Relaxed point defects in Zn2WO4 (C2/c)

Each is one defect in a periodic cell, named by the atoms that it adds and removes. Nearby atoms may have rearranged, and its site needn't be the most stable one. Unless it was free, the lattice is the bulk crystal's, which may come from another functional.

Nb in place of one W atom (NbO40W9Zn20, charge -1), loosely relaxed in r2SCAN:
70
Lattice="0.0965 -5.4507 -8.6601 0.0965 5.4507 -8.6601 9.9551 0 -4.3557" pbc="T T T"
O 6.057 0.56 -18.805
Zn 9.324 -1.283 -17.481
Zn 6.944 1.317 -17.193
O 5.043 -0.538 -16.635
W 3.663 1.124 -16.241
O 2.277 -0.532 -15.853
Zn 0.389 1.287 -15.3
Zn 8.319 1.275 -15.321
Zn 5.905 -1.326 -15.029
O 4.032 0.545 -14.47
O 4.003 -2.236 -14.409
O 7.941 3.194 -14.4
W 2.645 -1.123 -14.082
O 1.305 -2.254 -13.759
O 9.226 -2.277 -13.787
O 9.173 0.471 -13.757
O 5.242 3.217 -13.754
O 1.264 0.533 -13.687
Zn 7.315 -1.284 -13.178
Zn 8.86 -4.157 -12.864
Zn 4.88 1.279 -12.83
O 3.033 -0.546 -12.313
O 6.972 4.916 -12.31
O 6.945 -3.211 -12.246
O 2.982 2.231 -12.233
W 5.592 -4.328 -11.923
W 1.629 1.106 -11.904
Nb 9.553 1.16 -11.931
O 4.24 -3.207 -11.613
O 0.286 2.235 -11.585
O 8.126 2.295 -11.571
O 0.273 -0.552 -11.535
O 8.122 -0.592 -11.517
Zn 2.314 -4.139 -10.972
Zn 6.344 1.331 -11.022
Zn 3.859 -1.31 -10.664
Zn 7.855 4.132 -10.697
O 9.885 -2.277 -10.071
O 1.966 -2.242 -10.087
O 2.022 0.532 -10.144
O 9.934 0.468 -10.103
O 5.924 3.222 -10.052
W 8.554 -1.123 -9.77
W 4.576 4.346 -9.751
W 0.603 -1.124 -9.734
O 3.23 3.222 -9.454
O 3.199 -4.892 -9.358
O 7.188 -2.238 -9.415
O 7.131 0.532 -9.359
Zn 5.31 -1.3 -8.845
Zn 1.293 4.131 -8.798
Zn 2.8 1.338 -8.479
O 1.034 -0.59 -7.988
O 8.882 -0.554 -7.968
O 4.921 -3.208 -7.893
O 8.868 2.235 -7.917
O 1.029 2.294 -7.931
W 7.526 1.103 -7.598
O 2.214 -3.209 -7.26
O 6.173 2.229 -7.271
O 6.123 -0.546 -7.189
Zn 4.268 1.275 -6.676
Zn 9.781 -1.283 -6.374
Zn 1.836 -1.286 -6.327
O 7.89 0.532 -5.815
W 6.506 -1.123 -5.42
O 5.118 0.544 -5.033
Zn 3.242 -1.314 -4.476
Zn 0.84 1.268 -4.186
O 4.111 -0.537 -2.868
